Relaxed structures from a DFT study of SiH4 adsorbed on fluorinated α-Al2O3(0001), with 5.1 terminal F and 5.1 bridging F per nm²

They can include metastable forms and reference structures, such as a clean host or a free molecule. Learned potentials proposed many of the starting structures, and made any amorphous part.

A slab (Al56F28H4O70Si), relaxed in r2SCAN+rVV10 with the first 42 atoms held:
159
Lattice="12.5758 0 0 -6.2879 10.891 0 0 0 28" pbc="T T F"
F 8.126 1.446 5.001
F 3.639 3.002 5.001
F -0.848 4.56 5
F 7.23 6.113 5.001
F 2.74 7.672 5
F -1.755 9.225 5
F 6.331 10.783 5
Al 0.031 0.167 6.603
Al 8.114 1.724 6.604
Al 3.624 3.28 6.603
Al -0.867 4.836 6.604
Al 7.217 6.391 6.604
Al 2.726 7.947 6.604
Al -1.766 9.503 6.603
F 8.436 0.029 7.319
F 3.944 1.585 7.319
F -0.547 3.14 7.318
F 7.538 4.697 7.318
F 3.046 6.253 7.318
F -1.444 7.808 7.318
F 6.639 9.364 7.318
O 11.106 0.622 7.385
O 1.325 1.072 7.357
O 6.614 2.178 7.385
O 9.409 2.628 7.357
O 2.123 3.734 7.385
O 4.918 4.184 7.357
O -2.368 5.29 7.385
O 0.427 5.74 7.357
O 5.716 6.846 7.385
O -4.065 7.295 7.357
O 1.225 8.402 7.385
O 4.02 8.852 7.357
O -3.267 9.957 7.385
O -0.472 10.407 7.357
Al 5.508 1.033 8.221
Al 1.017 2.589 8.221
Al 9.102 4.145 8.221
Al 4.61 5.701 8.221
Al 0.118 7.257 8.221
Al -4.372 8.813 8.221
Al 3.712 10.369 8.221
Al 2.663 0.47 8.542
Al 10.747 2.026 8.542
Al 6.256 3.582 8.543
Al 1.763 5.137 8.543
Al -2.727 6.693 8.542
Al 5.357 8.249 8.542
Al 0.866 9.805 8.543
O 4.289 0.11 9.468
O 6.813 0.526 9.488
O 9.61 0.9 9.467
O -0.202 1.666 9.468
O 2.322 2.082 9.488
O 5.119 2.456 9.467
O 7.882 3.221 9.468
O 10.407 3.637 9.488
O 0.627 4.011 9.468
O 3.39 4.778 9.468
O 5.914 5.194 9.486
O 8.713 5.567 9.466
O -1.101 6.333 9.468
O 1.423 6.749 9.488
O 4.22 7.124 9.467
O 6.984 7.89 9.466
O -3.067 8.306 9.487
O -0.271 8.679 9.467
O 2.492 9.445 9.468
O 5.017 9.861 9.487
O -4.762 10.235 9.466
Al 0.015 0.01 10.294
Al 8.099 1.565 10.297
Al 3.608 3.122 10.295
Al -0.884 4.678 10.298
Al 7.202 6.234 10.293
Al 2.709 7.79 10.296
Al -1.781 9.345 10.296
Al 5.376 1.03 10.821
Al 0.883 2.586 10.821
Al 8.969 4.142 10.821
Al 4.477 5.699 10.82
Al -0.015 7.253 10.822
Al -4.504 8.81 10.819
Al 3.579 10.366 10.82
O 11.155 0.515 11.627
O 1.103 0.93 11.649
O 6.662 2.071 11.629
O 2.17 3.626 11.63
O 4.694 4.042 11.648
O 7.455 4.809 11.643
O -2.32 5.179 11.63
O 5.763 6.74 11.627
O 8.288 7.155 11.645
O 1.271 8.294 11.63
O 3.796 8.709 11.649
O 6.561 9.475 11.648
O -3.219 9.85 11.629
O -0.695 10.264 11.649
O 8.356 0.14 11.652
O 3.865 1.696 11.653
O 9.187 2.485 11.651
O -0.628 3.25 11.655
O 0.203 5.596 11.65
O 2.966 6.363 11.652
O -1.526 7.917 11.653
Al 2.728 0.57 12.58
Al 10.812 2.123 12.583
Al 6.322 3.686 12.573
Al 1.829 5.238 12.58
Al -2.666 6.79 12.584
Al 5.425 8.349 12.576
Al 0.932 9.907 12.579
Al 12.461 0.006 12.887
Al 7.968 1.566 12.894
Al 3.476 3.118 12.89
Al -1.019 4.671 12.895
Al 7.071 6.23 12.887
Al 2.577 7.786 12.891
Al -1.914 9.34 12.89
O 6.858 0.423 13.732
O 2.368 1.977 13.735
O 10.449 3.528 13.743
O 5.96 5.091 13.73
O 1.469 6.645 13.734
O -3.023 8.201 13.735
O 5.066 9.755 13.727
F 9.541 1.003 13.797
O -0.422 1.519 13.762
F 5.041 2.57 13.808
O 7.661 3.092 13.752
F 0.549 4.123 13.807
O 3.169 4.634 13.761
F 8.64 5.683 13.777
O -1.321 6.189 13.763
F 4.142 7.237 13.806
O 6.763 7.745 13.76
F -0.348 8.793 13.804
O 2.272 9.302 13.764
F -4.837 10.348 13.801
O -2.219 10.857 13.762
Al 5.36 0.875 14.515
Al 0.867 2.428 14.517
Al 8.95 3.981 14.533
Al 4.461 5.542 14.515
Al -0.031 7.097 14.517
Al -4.523 8.652 14.518
Al 3.57 10.204 14.514
H 8.264 1.794 16.006
F 5.338 1.141 16.123
F 0.847 2.695 16.123
F 8.96 4.429 16.103
F 4.448 5.803 16.121
F -0.043 7.374 16.121
F -4.542 8.931 16.121
F 3.605 10.419 16.129
Si 8.186 1.742 17.498
H 7.705 0.397 17.875
H 7.24 2.789 17.934
H 9.543 1.996 18.024

A slab (Al56F28H4O70Si), relaxed in r2SCAN+rVV10 with the first 42 atoms held:
159
Lattice="12.5758 0 0 -6.2879 10.891 0 0 0 28" pbc="T T F"
F 8.126 1.446 5.001
F 3.639 3.002 5.001
F -0.848 4.56 5
F 7.23 6.113 5.001
F 2.74 7.672 5
F -1.755 9.225 5
F 6.331 10.783 5
Al 0.031 0.167 6.603
Al 8.114 1.724 6.604
Al 3.624 3.28 6.603
Al -0.867 4.836 6.604
Al 7.217 6.391 6.604
Al 2.726 7.947 6.604
Al -1.766 9.503 6.603
F 8.436 0.029 7.319
F 3.944 1.585 7.319
F -0.547 3.14 7.318
F 7.538 4.697 7.318
F 3.046 6.253 7.318
F -1.444 7.808 7.318
F 6.639 9.364 7.318
O 11.106 0.622 7.385
O 1.325 1.072 7.357
O 6.614 2.178 7.385
O 9.409 2.628 7.357
O 2.123 3.734 7.385
O 4.918 4.184 7.357
O -2.368 5.29 7.385
O 0.427 5.74 7.357
O 5.716 6.846 7.385
O -4.065 7.295 7.357
O 1.225 8.402 7.385
O 4.02 8.852 7.357
O -3.267 9.957 7.385
O -0.472 10.407 7.357
Al 5.508 1.033 8.221
Al 1.017 2.589 8.221
Al 9.102 4.145 8.221
Al 4.61 5.701 8.221
Al 0.118 7.257 8.221
Al -4.372 8.813 8.221
Al 3.712 10.369 8.221
Al 2.662 0.47 8.543
Al 10.747 2.026 8.542
Al 6.255 3.581 8.543
Al 1.764 5.138 8.542
Al -2.727 6.693 8.542
Al 5.357 8.249 8.543
Al 0.867 9.805 8.542
O 4.289 0.11 9.467
O 6.813 0.526 9.488
O 9.61 0.9 9.467
O -0.202 1.665 9.468
O 2.322 2.081 9.488
O 5.118 2.455 9.468
O 7.882 3.222 9.468
O 10.406 3.638 9.486
O 0.628 4.011 9.465
O 3.391 4.778 9.468
O 5.915 5.193 9.488
O 8.711 5.567 9.466
O -1.101 6.334 9.466
O 1.424 6.75 9.487
O 4.221 7.123 9.467
O 6.984 7.89 9.468
O -3.068 8.305 9.487
O -0.27 8.68 9.466
O 2.493 9.446 9.468
O 5.017 9.861 9.488
O -4.762 10.235 9.467
Al 0.015 0.01 10.297
Al 8.099 1.566 10.295
Al 3.607 3.122 10.298
Al -0.883 4.678 10.293
Al 7.2 6.234 10.295
Al 2.71 7.789 10.296
Al -1.781 9.345 10.294
Al 5.375 1.031 10.821
Al 0.884 2.586 10.82
Al 8.968 4.143 10.819
Al 4.476 5.697 10.822
Al -0.012 7.254 10.819
Al -4.505 8.81 10.82
Al 3.58 10.366 10.82
O 11.153 0.515 11.629
O 6.661 2.071 11.629
O 9.186 2.486 11.648
O -0.63 3.254 11.642
O 2.171 3.624 11.629
O 4.695 4.041 11.65
O -2.322 5.184 11.626
O 0.204 5.599 11.645
O 5.763 6.739 11.629
O 8.288 7.153 11.648
O -1.523 7.919 11.647
O 1.273 8.295 11.628
O 3.797 8.709 11.648
O -3.218 9.85 11.626
O -0.693 10.265 11.648
O 8.357 0.14 11.652
O 1.103 0.929 11.65
O 3.864 1.694 11.654
O 7.457 4.808 11.651
O 2.965 6.362 11.652
O 6.559 9.476 11.651
Al 2.727 0.568 12.582
Al 10.813 2.13 12.573
Al 6.32 3.682 12.579
Al 1.826 5.235 12.583
Al -2.66 6.794 12.575
Al 5.423 8.351 12.579
Al 0.932 9.905 12.58
Al 12.459 0.01 12.894
Al 7.967 1.562 12.89
Al 3.472 3.115 12.894
Al -1.013 4.675 12.886
Al 7.069 6.23 12.89
Al 2.577 7.785 12.889
Al -1.911 9.341 12.886
O 6.859 0.421 13.734
O 2.365 1.972 13.742
O 10.451 3.536 13.729
O 5.96 5.089 13.734
O 1.469 6.646 13.734
O -3.019 8.199 13.726
O 5.061 9.758 13.731
F 9.533 1.014 13.807
O -0.423 1.536 13.752
F 5.041 2.568 13.806
O 7.661 3.078 13.761
F 0.555 4.127 13.777
O 3.171 4.633 13.762
F 8.634 5.681 13.805
O -1.321 6.19 13.759
F 4.144 7.237 13.803
O 6.763 7.747 13.763
F -0.346 8.793 13.8
O 2.272 9.301 13.761
F -4.832 10.338 13.798
O -2.219 10.855 13.761
Al 5.359 0.872 14.517
Al 0.866 2.426 14.532
Al 8.953 3.986 14.514
Al 4.46 5.542 14.517
Al -0.031 7.096 14.517
Al -4.515 8.648 14.514
Al 3.563 10.21 14.515
H 0.168 0.228 16.008
F 5.339 1.14 16.122
F 0.877 2.868 16.103
F 8.939 4.247 16.121
F 4.449 5.819 16.12
F -0.049 7.377 16.119
F -4.477 8.861 16.129
F 3.543 10.476 16.123
Si 0.104 0.176 17.501
H 11.737 1.223 17.947
H 5.914 9.722 17.883
H 1.466 0.43 18.015

A slab (Al56F28H4O70Si), relaxed in r2SCAN+rVV10 with the first 42 atoms held:
159
Lattice="12.5758 0 0 -6.2879 10.891 0 0 0 28" pbc="T T F"
F 8.126 1.446 5.001
F 3.639 3.002 5.001
F -0.848 4.56 5
F 7.23 6.113 5.001
F 2.74 7.672 5
F -1.755 9.225 5
F 6.331 10.783 5
Al 0.031 0.167 6.603
Al 8.114 1.724 6.604
Al 3.624 3.28 6.603
Al -0.867 4.836 6.604
Al 7.217 6.391 6.604
Al 2.726 7.947 6.604
Al -1.766 9.503 6.603
F 8.436 0.029 7.319
F 3.944 1.585 7.319
F -0.547 3.14 7.318
F 7.538 4.697 7.318
F 3.046 6.253 7.318
F -1.444 7.808 7.318
F 6.639 9.364 7.318
O 11.106 0.622 7.385
O 1.325 1.072 7.357
O 6.614 2.178 7.385
O 9.409 2.628 7.357
O 2.123 3.734 7.385
O 4.918 4.184 7.357
O -2.368 5.29 7.385
O 0.427 5.74 7.357
O 5.716 6.846 7.385
O -4.065 7.295 7.357
O 1.225 8.402 7.385
O 4.02 8.852 7.357
O -3.267 9.957 7.385
O -0.472 10.407 7.357
Al 5.508 1.033 8.221
Al 1.017 2.589 8.221
Al 9.102 4.145 8.221
Al 4.61 5.701 8.221
Al 0.118 7.257 8.221
Al -4.372 8.813 8.221
Al 3.712 10.369 8.221
Al 2.662 0.47 8.543
Al 10.748 2.026 8.542
Al 6.255 3.582 8.543
Al 1.764 5.137 8.543
Al -2.728 6.693 8.543
Al 5.358 8.249 8.542
Al 0.866 9.805 8.542
O 4.288 0.11 9.468
O 6.813 0.526 9.487
O 9.611 0.9 9.466
O -0.202 1.666 9.468
O 2.322 2.082 9.488
O 5.119 2.455 9.467
O 7.882 3.222 9.468
O 10.407 3.638 9.488
O 0.627 4.012 9.467
O 3.391 4.777 9.468
O 5.915 5.193 9.488
O 8.711 5.567 9.468
O -1.101 6.333 9.468
O 1.423 6.75 9.486
O 4.221 7.123 9.466
O 6.984 7.889 9.468
O -3.068 8.305 9.488
O -0.272 8.679 9.467
O 2.493 9.446 9.466
O 5.017 9.861 9.487
O -4.762 10.235 9.467
Al 0.015 0.01 10.296
Al 8.1 1.565 10.294
Al 3.608 3.121 10.297
Al -0.884 4.678 10.295
Al 7.2 6.233 10.298
Al 2.71 7.79 10.293
Al -1.782 9.345 10.296
Al 5.376 1.031 10.821
Al 0.885 2.586 10.821
Al 8.968 4.142 10.821
Al 4.477 5.697 10.821
Al -0.014 7.255 10.82
Al -4.506 8.809 10.822
Al 3.581 10.365 10.819
O 8.358 0.14 11.648
O 11.154 0.515 11.628
O 1.102 0.929 11.649
O 6.663 2.071 11.627
O 9.188 2.486 11.649
O 2.17 3.627 11.63
O -2.322 5.182 11.629
O 0.203 5.598 11.648
O 2.963 6.365 11.643
O 5.764 6.736 11.629
O 1.271 8.296 11.627
O 3.797 8.711 11.645
O -3.22 9.85 11.63
O -0.695 10.265 11.649
O 3.865 1.696 11.652
O -0.626 3.251 11.652
O 4.696 4.041 11.651
O 7.457 4.806 11.655
O 8.288 7.152 11.65
O -1.525 7.919 11.652
O 6.558 9.473 11.653
Al 2.728 0.571 12.579
Al 10.813 2.126 12.58
Al 6.32 3.679 12.582
Al 1.83 5.242 12.574
Al -2.663 6.794 12.58
Al 5.419 8.346 12.584
Al 0.933 9.905 12.576
Al 12.458 0.005 12.89
Al 7.97 1.562 12.887
Al 3.476 3.122 12.895
Al -1.016 4.674 12.89
Al 7.066 6.227 12.895
Al 2.58 7.786 12.887
Al -1.914 9.342 12.891
O 6.862 0.419 13.727
O 2.366 1.979 13.732
O 10.452 3.533 13.735
O 5.958 5.084 13.743
O 1.468 6.647 13.73
O -3.023 8.201 13.734
O 5.062 9.757 13.735
F 9.535 1.013 13.801
O -0.423 1.522 13.762
F 5.049 2.558 13.798
O 7.662 3.075 13.762
F 0.549 4.125 13.807
O 3.17 4.647 13.752
F 8.634 5.679 13.806
O -1.322 6.19 13.761
F 4.148 7.239 13.778
O 6.764 7.744 13.763
F -0.349 8.793 13.806
O 2.272 9.301 13.759
F -4.839 10.349 13.804
O -2.22 10.858 13.764
Al 5.366 0.868 14.514
Al 0.867 2.431 14.515
Al 8.952 3.984 14.517
Al 4.459 5.537 14.533
Al -0.03 7.098 14.515
Al -4.522 8.653 14.517
Al 3.562 10.208 14.518
H 3.763 3.34 15.998
F 5.403 1.083 16.129
F 0.842 2.696 16.123
F 8.931 4.252 16.123
F 4.468 5.98 16.104
F -0.044 7.359 16.121
F -4.535 8.93 16.121
F 3.542 10.487 16.121
Si 3.689 3.287 17.491
H 3.208 1.941 17.867
H 2.744 4.334 17.93
H 5.048 3.538 18.014

A slab (Al56F28H4O70Si), relaxed in r2SCAN+rVV10 with the first 42 atoms held:
159
Lattice="12.5758 0 0 -6.2879 10.891 0 0 0 28" pbc="T T F"
F 8.126 1.446 5.001
F 3.639 3.002 5.001
F -0.848 4.56 5
F 7.23 6.113 5.001
F 2.74 7.672 5
F -1.755 9.225 5
F 6.331 10.783 5
Al 0.031 0.167 6.603
Al 8.114 1.724 6.604
Al 3.624 3.28 6.603
Al -0.867 4.836 6.604
Al 7.217 6.391 6.604
Al 2.726 7.947 6.604
Al -1.766 9.503 6.603
F 8.436 0.029 7.319
F 3.944 1.585 7.319
F -0.547 3.14 7.318
F 7.538 4.697 7.318
F 3.046 6.253 7.318
F -1.444 7.808 7.318
F 6.639 9.364 7.318
O 11.106 0.622 7.385
O 1.325 1.072 7.357
O 6.614 2.178 7.385
O 9.409 2.628 7.357
O 2.123 3.734 7.385
O 4.918 4.184 7.357
O -2.368 5.29 7.385
O 0.427 5.74 7.357
O 5.716 6.846 7.385
O -4.065 7.295 7.357
O 1.225 8.402 7.385
O 4.02 8.852 7.357
O -3.267 9.957 7.385
O -0.472 10.407 7.357
Al 5.508 1.033 8.221
Al 1.017 2.589 8.221
Al 9.102 4.145 8.221
Al 4.61 5.701 8.221
Al 0.118 7.257 8.221
Al -4.372 8.813 8.221
Al 3.712 10.369 8.221
Al 2.663 0.47 8.542
Al 10.747 2.026 8.542
Al 6.256 3.582 8.542
Al 1.763 5.137 8.544
Al -2.727 6.693 8.543
Al 5.358 8.249 8.541
Al 0.866 9.805 8.543
O 4.29 0.11 9.469
O 6.813 0.526 9.489
O 9.611 0.9 9.467
O -0.202 1.666 9.468
O 2.322 2.082 9.488
O 5.119 2.456 9.468
O 7.883 3.22 9.467
O 10.407 3.636 9.488
O 0.626 4.011 9.47
O 3.39 4.778 9.468
O 5.913 5.194 9.485
O 8.713 5.567 9.464
O -1.1 6.334 9.469
O 1.423 6.749 9.488
O 4.22 7.124 9.467
O 6.983 7.891 9.463
O -3.066 8.307 9.486
O -0.271 8.679 9.469
O 2.492 9.445 9.468
O 5.016 9.861 9.487
O -4.761 10.236 9.466
Al 0.015 0.009 10.293
Al 8.101 1.565 10.295
Al 3.608 3.122 10.295
Al -0.886 4.678 10.301
Al 7.202 6.235 10.292
Al 2.709 7.789 10.295
Al -1.782 9.344 10.298
Al 5.377 1.031 10.82
Al 0.882 2.587 10.821
Al 8.969 4.143 10.822
Al 4.478 5.699 10.819
Al -0.018 7.252 10.825
Al -4.502 8.809 10.817
Al 3.58 10.366 10.819
O 8.356 0.141 11.649
O 11.156 0.514 11.627
O 1.104 0.93 11.65
O 6.661 2.074 11.633
O 2.169 3.625 11.63
O 4.694 4.042 11.649
O 7.45 4.808 11.632
O -2.315 5.175 11.626
O 5.763 6.739 11.627
O 8.287 7.159 11.637
O 1.272 8.295 11.631
O 6.562 9.475 11.646
O -3.217 9.851 11.629
O 3.866 1.695 11.654
O 9.187 2.487 11.653
O -0.627 3.248 11.66
O 0.205 5.595 11.652
O 2.967 6.363 11.652
O -1.529 7.915 11.657
O 3.797 8.709 11.65
O -0.693 10.266 11.653
Al 2.729 0.568 12.58
Al 10.812 2.122 12.586
Al 6.325 3.692 12.573
Al 1.828 5.238 12.579
Al -2.675 6.78 12.596
Al 5.43 8.346 12.572
Al 0.934 9.909 12.578
Al 12.465 0.004 12.884
Al 7.97 1.575 12.89
Al 3.476 3.119 12.889
Al -1.023 4.669 12.9
Al 7.081 6.228 12.885
Al 2.579 7.785 12.889
Al -1.914 9.335 12.891
O 6.868 0.427 13.737
O 2.37 1.976 13.737
O 5.962 5.093 13.728
F 8.653 5.686 13.718
O 1.472 6.645 13.736
O -3.022 8.202 13.74
O 5.072 9.75 13.727
F 9.545 0.998 13.78
O -0.422 1.514 13.765
F 5.04 2.57 13.809
O 7.662 3.098 13.763
O 10.452 3.523 13.757
F 0.55 4.121 13.811
O 3.169 4.633 13.762
O -1.316 6.189 13.764
F 4.142 7.236 13.81
O 6.765 7.743 13.758
F -0.345 8.795 13.807
O 2.274 9.301 13.766
F -4.834 10.347 13.799
O -2.217 10.855 13.764
Al 5.362 0.877 14.504
Al 0.867 2.427 14.514
Al 4.463 5.542 14.51
Al -0.029 7.098 14.516
Al -4.523 8.647 14.519
Al 3.575 10.205 14.501
Al 8.964 3.944 14.598
H 8.897 2.257 15.847
F 8.999 4.745 16.035
F 5.383 1.155 16.113
F 0.837 2.686 16.123
F 4.455 5.788 16.121
F -0.029 7.378 16.12
F -4.554 8.942 16.121
F 3.602 10.48 16.11
Si 8.368 2.196 17.27
H 7.239 3.14 17.35
H 7.934 0.803 17.467
H 9.504 2.578 18.128
